Relaxed structures: AuHf on amorphous HfO2

The learned potential PET-MAD made the oxide and the electrode by melting and quenching. DFT then relaxed the atoms toward forces of 0.1 eV/Å.

A periodic stack of oxide and electrode (Au31Hf73O84), relaxed in r2SCAN:
188
Lattice="10.5 0 0 0 10.5 0 0 0 25.5893" pbc="T T T"
O 8.029 3.083 0.058
O 6.017 4.771 0.131
O 6.556 0.691 0.161
O 3.837 3.48 0.251
Hf 5.911 2.726 0.735
O 3.871 8.474 0.828
Hf 5.003 10.171 0.873
O 9.232 8.2 1.017
O 9.272 5.393 1.136
O 3.373 5.963 1.073
Hf 5.38 6.714 1.058
O 6.477 8.651 1.16
O 1.752 0.408 1.292
O 1.402 8.352 1.302
Hf 10.318 9.947 1.476
O 4.463 1.539 1.675
O 1.73 2.864 1.664
Hf 10.197 3.628 1.701
O 9.854 1.587 1.928
Hf 0.234 6.792 1.921
Hf 3.164 4.343 2.263
O 5.223 4.041 2.374
O 0.967 4.993 2.544
O 6.894 6.174 2.453
O 8.428 10.073 2.562
Hf 7.773 8.094 2.688
O 6.856 2.199 2.805
Hf 3.108 8.681 2.925
O 4.915 9.946 2.863
O 4.613 7.351 2.961
Hf 1.58 1.285 3.18
O 8.845 3.888 3.429
O 0.509 9.975 3.425
O 9.556 7.504 3.532
O 1.674 7.37 3.638
Hf 8.533 1.244 3.725
Hf 4.888 1.291 3.748
Hf 6.777 4.235 3.67
O 3.086 2.661 3.781
O 2.962 0.044 4.056
O 3.613 5.257 4.066
O 0.107 2.123 4.259
O 6.689 8.427 4.312
O 6.526 0.705 4.898
Hf 5.271 6.964 4.899
O 5.482 3.253 5.025
Hf 10.104 3.878 5.122
Hf 10.307 8.787 5.065
O 8.924 10.304 5.149
O 6.806 5.609 5.183
O 3.612 8.276 5.24
O 1.472 4.618 5.385
Hf 2.211 6.523 5.418
Hf 3.461 3.672 5.57
O 4.054 1.467 5.837
Hf 7.178 9.491 6.034
O 0.893 7.646 6.24
O 8.702 8.027 6.203
O 3.971 5.688 6.342
Hf 3.27 10.131 6.345
O 1.234 10.358 6.261
O 9.373 5.251 6.42
O 6.133 7.683 6.623
Hf 5.942 1.958 6.787
Au 8.689 2.285 6.862
Hf 7.74 6.392 6.957
O 5.536 10.325 7.074
Hf 0.484 0.982 7.744
Au 2.233 3.042 8.221
Hf 10.12 4.411 8.212
Hf 4.073 5.348 8.359
Au 8.521 10.145 8.57
Au 3.837 8.101 8.733
Au 6.622 4.444 8.817
Au 1.541 6.379 8.8
Au 2.971 0.29 9.104
Au 9.458 7.226 9.118
Hf 5.699 10.195 9.147
Hf 7.864 2.061 9.674
Au 6.646 7.639 9.859
Au 0.475 9.588 9.857
Hf 4.534 2.596 10.03
Au 10.139 3.34 10.622
Hf 2.133 4.701 10.841
Hf 8.274 5.425 10.83
Hf 4.904 5.917 11.006
Hf 2.627 8.315 11.148
Hf 1.407 1.349 11.222
Hf 8.577 9.271 11.207
Au 3.943 0.286 11.816
Au 6.364 3.596 11.848
Au 6.702 0.724 11.866
Au 0.214 6.687 11.927
Au 9.403 1.332 12.485
Hf 5.654 8.615 12.497
Au 3.101 3.069 12.902
Au 0.571 9.501 12.933
Au 8.072 7.3 13.147
Au 2.934 6.25 13.17
Hf 0.241 4.09 13.347
Hf 5.633 5.545 13.785
Au 8.141 4.745 14.238
Hf 6.244 2.345 14.34
Hf 3.024 9.195 14.255
Hf 1.145 1.355 14.359
Hf 8.459 9.996 14.451
Hf 10.419 7.278 14.661
Au 5.71 10.149 14.86
Au 8.91 2.274 15.147
Hf 2.994 4.53 15.445
Au 3.762 1.825 15.671
Au 4.51 7.098 15.675
Hf 7.309 7.368 15.966
Au 0.765 2.934 16.63
Au 2.028 7.926 16.572
Hf 9.198 4.995 16.661
Au 9.848 0.101 16.84
Hf 5.91 4.228 16.792
Hf 1.986 0.03 17.004
Hf 4.715 9.429 17.338
Au 1.218 5.551 17.468
Hf 9.839 7.881 17.619
Au 7.366 9.623 17.663
Hf 8.166 2.045 17.858
Au 5.535 1.561 17.993
O 7.821 4.143 17.991
Hf 3.191 3.253 18.204
Hf 3.955 6.241 18.521
O 2.038 0.651 18.947
Hf 7.693 6.036 19.248
O 5.756 6.941 19.206
Hf 0.513 1.919 19.339
O 4.314 9.13 19.3
O 9.44 7.394 19.597
O 9.03 1.861 19.795
O 1.529 3.633 19.784
O 3.635 2.381 20.162
Hf 0.613 5.683 20.188
O 2.707 6.396 20.233
Hf 3.641 0.292 20.337
Hf 6.106 8.716 20.294
Hf 5.462 3.326 20.417
O 6.728 4.783 20.553
O 9.207 5.004 20.575
O 7.937 9.66 20.697
O 7.356 7.252 21.248
O 2.403 9.409 21.191
O 1.107 1.539 21.304
O 5.426 10.431 21.43
O 6.892 2.428 21.536
Hf 8.341 0.92 21.552
O 0.551 7.242 21.643
Hf 9.224 8.251 21.557
Hf 2.413 3.082 21.735
Hf 2.713 7.521 21.917
O 4.783 7.741 21.872
O 4.301 4.013 22.026
Hf 8.1 4.21 22.029
O 0.998 4.569 21.961
O 10.038 10.089 22.117
O 3.345 1.113 22.406
O 9.219 2.545 22.704
Hf 1.469 10.483 22.723
O 6.664 5.18 23.243
Hf 6.276 7.272 23.208
O 7.614 0.589 23.443
Hf 5.4 0.692 23.433
O 8.245 8.256 23.359
O 2.54 6.1 23.483
O 9.246 5.132 23.59
O 2.138 8.743 23.704
O 2.413 3.442 23.851
Hf 0.825 4.882 23.942
Hf 4.505 4.454 24.069
O 5.827 9.231 24.13
O 5.531 2.636 24.156
O 0.923 1.165 24.278
O 4.691 6.626 24.529
Hf 9.306 1.839 24.58
O 3.872 0.562 24.903
Hf 7.733 9.241 25.068
Hf 7.976 5.193 25.198
O 7.162 7.022 25.176
Hf 2.576 7.388 25.195
O 0.094 3.398 25.26
O 9.346 10.463 25.321
Hf 2.442 1.89 25.511
O 0.897 6.267 25.455

A periodic stack of oxide and electrode (Au31Hf73O84), relaxed in r2SCAN:
188
Lattice="10.5 0 0 0 10.5 0 0 0 25.8769" pbc="T T T"
Hf 0.685 4.03 0.079
O 4.525 9.541 0.217
O 5.278 4.051 0.306
O 9.179 7.68 0.333
O 7.476 5.839 0.384
O 7.122 9.281 0.42
O 9.292 0.411 0.619
Hf 0.98 0.479 0.614
O 2.835 7.443 0.738
Hf 4.216 5.821 0.757
Hf 0.698 7.437 0.95
Hf 7.67 3.948 1.09
Hf 3.639 2.912 1.235
O 5.292 1.504 1.264
Hf 7.394 7.595 1.377
O 9.546 3.383 1.776
O 1.676 3.472 1.831
O 5.392 7.258 1.868
O 2.194 9.853 1.988
Hf 3.871 8.852 2.111
O 0.218 5.916 2.259
O 0.493 1.009 2.502
O 4.068 4.891 2.538
O 0.055 8.511 2.527
Hf 8.971 1.167 2.608
O 7.362 2.557 2.65
O 6.937 5.068 2.86
O 7.366 0.028 3.065
O 3.83 2.278 3.096
O 8.1 7.789 3.17
Hf 5.729 1.384 3.279
O 4.745 10.114 3.281
Hf 0.364 3.872 3.425
O 3.569 7.801 3.838
Hf 0.986 9.907 3.833
Hf 5.566 6.339 3.926
Hf 9.866 7.017 3.894
O 9.357 2.518 4.319
Hf 3.35 3.844 4.346
O 1.714 5.197 4.348
O 9.535 10.423 4.307
O 9.399 5.078 4.363
O 1.62 2.7 4.529
Hf 7.679 3.899 4.504
O 5.762 3.015 4.632
O 5.978 8.165 4.717
O 0.913 7.975 4.813
O 2.646 10.468 4.838
Hf 7.671 9.392 4.868
O 4.182 5.592 5.134
O 6.062 0.42 5.273
Hf 4.434 9.514 5.33
O 6.86 5.56 5.408
Hf 2.458 6.767 5.388
O 8.724 7.719 5.579
Hf 9.671 1.419 6.104
O 3.687 2.904 6.074
Hf 2.196 1.451 6.214
O 7.675 2.749 6.41
O 3.303 8.3 6.45
Hf 5.488 2.04 6.503
O 8.416 10.408 6.512
O 4.072 0.544 6.917
Hf 7.653 6.653 6.918
O 0.635 2.607 7.015
Au 6.014 8.537 7.911
Au 1.852 5.611 8.051
Au 4.791 5.916 8.166
Au 0.003 7.749 8.188
Au 1.077 10.355 8.323
Hf 2.864 8.08 8.391
Hf 8.52 9.688 8.375
Hf 7.763 3.05 8.469
Au 9.187 5.255 8.666
Hf 3.813 0.44 9.047
Hf 0.834 3.184 8.991
Au 4.956 3.198 8.979
Au 6.449 0.588 9.479
Au 9.43 1.31 9.783
Hf 6.711 5.446 10.157
Au 8.401 7.653 10.238
Hf 3.398 5.121 10.458
Hf 0.42 6.188 10.58
Hf 5.631 8.533 10.616
Au 2.914 8.426 11.05
Au 3.219 2.313 11.05
Hf 1.177 0.29 11.161
Hf 6.165 2.55 11.408
Hf 9.032 3.556 11.397
Hf 8.104 0.003 11.924
Hf 1.39 3.785 12.248
Au 5.11 6.379 12.267
Au 10.152 8.64 12.443
Hf 4.352 0.274 12.478
Hf 7.814 7.217 12.862
Hf 2.317 6.526 13.017
Au 7.079 4.395 13.279
Au 10.017 5.573 13.308
Au 2.049 9.473 13.498
Hf 4.18 4.12 13.764
Au 6.22 9.202 13.92
Au 9.882 2.706 14.021
Hf 6.698 1.51 14.206
Hf 1.911 1.536 14.393
Hf 9.449 0.027 14.892
Au 5.854 6.379 14.992
Hf 0.348 7.669 15.066
Hf 1.468 4.729 15.329
Hf 3.705 8.03 15.256
Au 4.295 0.277 15.437
Hf 8.52 5.213 15.651
Au 8.194 8.056 15.707
Au 3.536 2.896 16.127
Au 6.15 3.925 16.334
Au 1.486 9.966 16.278
Au 8.311 2.151 16.363
Au 0.612 2.112 16.727
Hf 3.973 5.51 17.231
Au 6.452 9.588 17.168
Hf 5.601 1.637 17.579
Au 10.432 4.682 17.573
Au 1.821 7.457 17.575
Au 6.773 6.366 17.846
Hf 9.471 7.323 18.104
Hf 4.205 8.615 18.296
Hf 8.013 3.828 18.729
O 9.548 9.211 18.926
O 4.382 2.135 19.246
O 7.16 1.714 19.264
O 3.608 5.189 19.288
Hf 7.726 10.049 19.462
O 3.322 10.072 19.452
O 0.921 0.757 19.611
Hf 1.536 5.593 19.592
Hf 1.053 9.339 19.725
O 1.503 3.527 20.144
Hf 5.317 5.936 20.11
O 10.179 6.702 20.053
Hf 2.459 1.78 20.152
O 4.759 7.943 20.243
O 6.409 4.046 20.3
O 9.138 3.906 20.468
O 6.02 0.02 20.756
Hf 5.717 1.99 20.763
O 7.757 8.665 20.852
Hf 4.242 9.588 21.301
O 10.366 9.023 21.399
O 7.037 6.273 21.516
O 2.247 9.227 21.522
Hf 9.084 7.448 21.584
O 3.91 1.261 21.721
O 1.571 5.451 21.738
Hf 0.407 3.674 21.939
Hf 7.776 4.287 21.926
O 1.526 1.942 22.128
O 4.373 5.9 22.118
O 6.558 2.695 22.502
O 9.3 5.527 22.68
O 9.201 2.852 22.806
O 4.857 8.691 23.116
Hf 0.907 9.188 23.124
Hf 5.926 6.869 23.159
Hf 2.734 5.488 23.368
O 3.872 3.644 23.531
O 9.819 7.917 23.578
Hf 2.877 1.801 23.676
O 2.124 7.462 23.719
O 10.062 0.116 23.818
O 1.314 3.947 23.817
O 6.818 4.998 23.779
O 2.6 10.237 23.927
O 7.499 7.659 24.113
Hf 5.706 3.326 24.244
O 7.582 0.283 24.267
O 4.88 1.403 24.316
Hf 9.011 1.845 24.48
Hf 8.911 6.083 24.652
O 4.556 6.611 24.719
Hf 3.539 8.54 24.662
Hf 8.828 9.3 24.919
O 9.096 4.082 25.277
O 0.313 2.11 25.37
O 0.34 5.981 25.393
O 7.204 2.413 25.533
Hf 6.034 0.42 25.64
O 0.764 9.154 25.579
O 2.672 1.683 25.838
O 2.746 4.729 25.829

A periodic stack of oxide and electrode (Au31Hf73O84), relaxed in r2SCAN:
188
Lattice="10.5 0 0 0 10.5 0 0 0 26.1208" pbc="T T T"
Hf 2.727 4.045 0.026
Hf 0.475 1.339 0.073
Hf 8.088 4.332 0.107
Hf 5.34 6.354 0.193
O 6.876 8.092 0.462
O 4.416 10.151 0.517
O 1.969 7.742 0.708
O 9.703 8.035 0.837
O 4.375 2.672 1.047
O 1.327 5.289 1.106
O 1.591 10.397 1.17
O 1.572 2.698 1.341
O 6.598 0.648 1.394
O 6.587 5.096 1.372
O 3.884 5.159 1.561
O 4.499 7.608 1.627
O 9.204 4.525 1.717
Hf 5.846 9.196 1.809
O 9.907 1.546 2.034
Hf 2.651 6.639 2.261
Hf 5.185 3.789 2.541
Hf 0.455 3.9 2.561
Hf 8.004 1.187 2.799
O 7.087 3.053 2.764
Hf 9.621 8.174 2.882
O 7.885 9.53 2.855
Hf 1.328 0.632 2.992
O 8.304 6.771 3.206
O 0.758 7.049 3.359
Hf 7.804 4.971 3.578
O 1.931 4.863 3.669
O 5.444 8.947 3.782
O 0.295 9.699 3.782
O 5.693 5.288 3.938
O 2.958 0.125 3.961
O 1.161 2.394 4.016
O 9.503 3.973 4.138
O 3.25 7.357 4.07
O 6.475 0.878 4.212
O 4.467 2.907 4.233
O 8.949 0.788 4.665
Hf 7.13 9.566 4.938
Hf 3.756 9.151 4.96
O 8.991 8.506 5.089
Hf 2.61 3.38 5.174
Hf 1.649 6.496 5.179
Hf 9.564 2.526 5.553
Hf 5.57 1.815 5.728
O 3.289 5.245 5.731
O 7.486 5.478 5.725
O 7.416 2.815 5.792
Hf 5.267 6.076 5.782
O 1.687 8.543 5.905
O 6.522 7.832 6.005
Hf 10.401 9.778 5.998
O 5.218 10.255 6.038
O 10.319 6.229 6.09
O 0.883 3.689 6.191
O 3.517 2.041 6.453
Hf 8.447 7.111 6.545
O 4.131 7.811 6.608
O 0.129 1.163 6.694
O 5.445 4.695 7.236
Hf 7.445 3.886 7.524
Hf 0.013 4.792 7.58
Hf 5.496 9.045 7.806
Au 8.076 10.042 7.809
Hf 2.368 8.49 7.946
Hf 3.461 1.234 8.308
Hf 9.961 1.58 8.612
Au 6.106 1.669 8.764
Au 2.072 5.938 8.841
Hf 4.343 4.247 8.929
Au 8.389 6.058 9.097
Hf 9.841 8.596 9.193
Au 1.456 10.437 9.618
Au 1.541 2.892 9.825
Au 4.31 7.292 9.753
Au 8.177 3.31 10.223
Hf 7.803 0.087 10.594
Hf 0.002 5.049 10.616
Hf 6.889 7.731 10.74
Hf 4.816 10.028 10.827
Au 5.76 5.174 11.039
Hf 1.757 8 11.175
Au 3.948 2.715 11.314
Au 2.617 5.219 11.655
Au 9.412 7.329 11.72
Au 10.261 10.038 11.958
Hf 2.396 0.602 12.098
Hf 6.445 2.245 12.072
Hf 10.163 2.611 12.351
Hf 4.335 7.266 12.628
Hf 7.964 5.036 12.749
Au 6.182 9.407 13.237
Hf 0.348 5.606 13.553
Au 8.407 0.838 13.692
Au 4.965 4.744 13.731
Hf 2.311 3.308 13.803
Au 4.44 1.4 13.928
Au 1.315 8.315 13.897
Hf 8.733 8.558 14.022
Hf 0.771 0.622 14.641
Au 6.931 3.026 14.67
Hf 3.63 9.402 14.776
Hf 9.663 3.23 15.234
Hf 5.896 6.985 15.236
Hf 2.866 6.111 15.251
Au 8.67 6.058 15.328
Hf 6.468 0.2 15.847
Hf 4.735 3.43 16.273
Au 9.241 10.401 16.382
Au 1.827 2.782 16.519
Au 0.535 5.269 16.572
Au 3.928 0.907 16.81
Au 7.495 8.282 16.911
Au 1.58 9.797 16.939
Hf 10.196 7.792 17.107
Au 7.099 4.779 17.21
Au 4.728 8.593 17.231
Au 8.016 2.241 17.299
Au 4.605 5.781 17.688
Au 2.313 7.213 17.948
Hf 0.069 1.698 18.273
Hf 2.329 4.447 18.648
O 9.772 7.476 19.134
Hf 7.657 6.796 19.278
Hf 3.354 1.136 19.597
O 5.187 0.211 19.722
O 3.638 3.201 19.677
Hf 1.103 9.153 19.718
O 1.29 0.798 19.766
O 8.676 5.135 20.05
O 7.151 8.672 19.97
O 9.941 2.514 20.077
O 1.266 4.852 20.193
O 5.829 6.532 20.259
Hf 5.083 8.647 20.253
O 3.044 9.43 20.346
O 6.376 3.165 20.375
Hf 5.028 4.63 20.358
O 9.883 9.814 20.617
Hf 10.439 6.169 20.698
O 7.998 1.149 20.991
Hf 8.283 3.395 21.044
Hf 6.012 1.257 21.28
O 1.198 7.703 21.26
Hf 10.353 1.115 21.583
O 8.731 7.286 21.63
Hf 8.219 9.251 21.619
O 3.909 1.427 21.669
O 6.211 9.857 22.01
O 4.383 8.073 22.158
O 4.586 4.506 22.261
O 1.495 10.443 22.307
O 1.231 2.504 22.489
O 10.122 5.266 22.519
Hf 2.453 8.698 22.514
O 7.387 4.676 22.563
O 9.247 2.626 22.759
O 6.584 2.198 23.04
O 9.066 0.004 23.065
Hf 2.712 1.401 23.391
Hf 8.393 6.241 23.416
O 7.352 8.088 23.699
Hf 0.279 3.793 23.824
Hf 5.688 3.971 23.767
Hf 5.487 8.952 23.766
O 3.696 10.006 23.86
Hf 8.185 1.443 24.208
O 1.818 8.017 24.315
O 4.337 2.252 24.437
O 9.683 7.679 24.427
O 1.606 5.176 24.702
O 6.639 10.488 24.776
O 1.599 0.268 24.892
O 6.884 5.557 24.915
O 1.715 2.688 24.951
O 9.473 5.259 25.029
O 4.552 7.781 25.069
O 4.415 4.84 25.223
O 9.587 2.724 25.276
O 6.939 2.76 25.538
Hf 0.641 6.773 25.543
Hf 8.466 8.861 25.499
O 9.217 0.215 25.722
Hf 2.735 9.324 25.769
Hf 5.37 1.361 26.001
